Relaxed structures from a DFT study of one Co atom on free-standing monolayer 1T-HfS2 with two S vacancies, one in each face and as close as they can be

They can include metastable forms and reference structures, such as a clean host or a free molecule. Learned potentials proposed many of the starting structures, and made any amorphous part.

A slab (CoHf16S30, net moment 1 μB), relaxed in r2SCAN+rVV10:
47
Lattice="14.5334 0 0 -7.2667 12.5863 0 0 0 17" pbc="T T F"
S -4.544 12.033 6.819
S 0.798 2.584 7.019
S 4.627 2.653 6.95
S 2.72 5.753 7.011
S -2.752 8.888 7.007
S 0.893 8.921 7.028
S 8.153 8.9 6.992
S -0.889 12.1 6.988
S 8.218 2.627 7.136
S -0.953 5.736 7.063
S 9.983 5.742 7.076
S 6.374 5.776 7.09
S 4.524 9.005 7.117
S 11.841 2.559 7.155
S 2.786 12.056 7.162
Hf 2.739 1.579 8.192
Hf -6.291 11.007 8.329
Hf -2.728 11.022 8.349
Hf 6.348 1.594 8.49
Hf 0.912 4.727 8.471
Hf 4.541 4.719 8.495
Hf 2.684 7.81 8.458
Hf -0.931 7.864 8.451
Hf 6.341 7.874 8.5
Hf 9.968 7.85 8.452
Hf 0.83 11.014 8.477
Hf 9.961 1.563 8.62
Hf -0.937 1.685 8.595
Hf 8.164 4.727 8.588
Hf 11.778 4.764 8.554
Hf 4.337 10.905 8.744
S 2.7 3.555 9.825
S 6.442 10.093 9.833
S 4.444 0.517 9.866
S 0.885 6.803 9.905
S 4.523 6.821 9.936
S -0.983 9.979 9.877
S -4.58 10.109 9.904
S 8.123 0.499 9.987
S 11.903 0.497 9.981
S -0.851 3.654 10.007
S 6.324 3.661 9.97
S 9.992 3.688 10.018
S -2.742 6.86 9.954
S 8.175 6.877 9.953
S 2.61 9.897 10.048
Co -5.078 12.455 10.181

A slab (CoHf16S30, net moment 3 μB), relaxed in r2SCAN+rVV10:
47
Lattice="14.5334 0 0 -7.2667 12.5863 0 0 0 17" pbc="T T F"
S 0.825 2.622 7.005
S 4.57 2.642 6.975
S -0.963 5.747 7.026
S 2.742 5.763 7.024
S -2.773 8.884 7.026
S 0.894 8.91 7.023
S -4.587 11.994 7.005
S -0.908 12.084 7.024
S 8.182 2.624 7.106
S 11.791 2.578 7.077
S 9.947 5.746 7.086
S 6.361 5.778 7.106
S 8.125 8.927 7.077
S 4.538 8.987 7.152
S 2.782 12.027 7.152
Co 0.788 0.458 7.491
Hf 2.821 1.632 8.377
Hf 0.869 4.662 8.423
Hf -0.927 7.858 8.444
Hf -2.797 11.012 8.423
Hf 6.359 1.569 8.508
Hf 4.535 4.727 8.508
Hf 11.777 4.758 8.509
Hf 2.662 7.782 8.469
Hf 10.006 7.825 8.509
Hf 0.801 11.005 8.469
Hf 9.958 1.569 8.56
Hf 13.506 1.702 8.6
Hf 8.157 4.713 8.577
Hf 6.336 7.844 8.561
Hf 8.224 10.85 8.6
Hf 4.337 10.897 8.744
S 4.474 0.518 9.891
S 2.683 3.62 9.891
S 0.87 6.797 9.889
S -0.948 9.946 9.889
S 8.129 0.494 9.967
S 11.843 0.498 9.982
S -0.884 3.732 9.984
S 6.326 3.655 9.956
S 9.997 3.668 9.986
S -2.725 6.82 9.958
S 4.49 6.797 9.967
S 8.172 6.828 9.986
S 2.605 9.898 10.025
S -4.479 9.96 9.984
S 6.35 10.012 9.983

A slab (CoHf16S30, net moment 3 μB), relaxed in r2SCAN+rVV10:
47
Lattice="14.5334 0 0 -7.2667 12.5863 0 0 0 17" pbc="T T F"
S 0.91 2.578 7.016
S 11.739 2.629 7.016
S 4.654 2.689 6.976
S -0.913 5.76 7.015
S 2.77 5.791 7.033
S 9.986 5.767 7.042
S -2.737 8.919 7.014
S 0.934 8.932 7.044
S 8.144 8.854 7.016
S -4.583 12.089 7.017
S -0.869 12.093 7.033
S 8.208 2.642 7.111
S 6.39 5.791 7.111
S 4.577 8.966 7.108
S 2.785 12.07 7.108
Hf 2.921 1.689 8.256
Hf -0.964 1.738 8.399
Hf 0.924 4.744 8.44
Hf -0.898 7.875 8.424
Hf -6.245 10.884 8.4
Hf -2.698 11.018 8.44
Hf 6.458 1.583 8.531
Hf -2.746 4.762 8.492
Hf 4.598 4.805 8.531
Hf -4.517 7.83 8.491
Hf 2.725 7.861 8.491
Hf 0.901 11.019 8.491
Hf 10.057 1.575 8.577
Hf 8.188 4.729 8.556
Hf 6.391 7.925 8.578
Hf 4.439 10.956 8.62
Co 6.473 12.13 9.507
S 4.477 0.56 9.847
S 2.722 3.601 9.848
S -0.865 3.661 9.923
S -2.687 6.842 9.915
S 0.899 6.81 9.894
S -4.53 10.009 9.924
S -0.922 9.964 9.894
S 8.168 0.504 9.976
S 11.847 0.593 9.995
S 6.366 3.678 9.977
S 10.033 3.704 9.975
S 4.518 6.825 9.976
S 8.222 6.84 9.975
S 2.691 9.947 10.024
S 6.435 9.966 9.995

A slab (Hf16S30), relaxed in r2SCAN+rVV10:
46
Lattice="14.5334 0 0 -7.2667 12.5863 0 0 0 17" pbc="T T F"
S 0.852 2.549 7.044
S 4.636 2.681 6.951
S -0.938 5.751 7.021
S 2.749 5.771 7.018
S -2.76 8.906 7.021
S 0.908 8.92 7.025
S -4.638 12.057 7.043
S -0.898 12.089 7.018
S 8.204 2.632 7.106
S 11.805 2.582 7.063
S 6.377 5.796 7.106
S 9.96 5.755 7.054
S 8.134 8.94 7.062
S 4.553 8.998 7.151
S 2.798 12.037 7.151
Hf 2.884 1.67 8.238
Hf 0.912 4.734 8.43
Hf -0.92 7.865 8.427
Hf -2.715 11.017 8.43
Hf 6.407 1.586 8.528
Hf -0.983 1.705 8.498
Hf 4.572 4.763 8.528
Hf 11.774 4.77 8.502
Hf 2.69 7.825 8.472
Hf 10.014 7.819 8.502
Hf -6.286 10.889 8.498
Hf 0.851 11.011 8.472
Hf 9.974 1.576 8.567
Hf 8.175 4.725 8.572
Hf 6.348 7.858 8.567
Hf 4.372 10.92 8.754
S 4.452 0.55 9.842
S 2.698 3.588 9.842
S 11.892 0.53 9.945
S -0.878 3.649 9.938
S 0.882 6.793 9.894
S -4.55 10.009 9.937
S -0.947 9.961 9.894
S 6.401 10.041 9.945
S 8.155 0.501 9.98
S 6.345 3.668 9.982
S 10.016 3.68 9.981
S -2.706 6.834 9.951
S 4.507 6.819 9.98
S 8.191 6.841 9.981
S 2.622 9.91 10.049
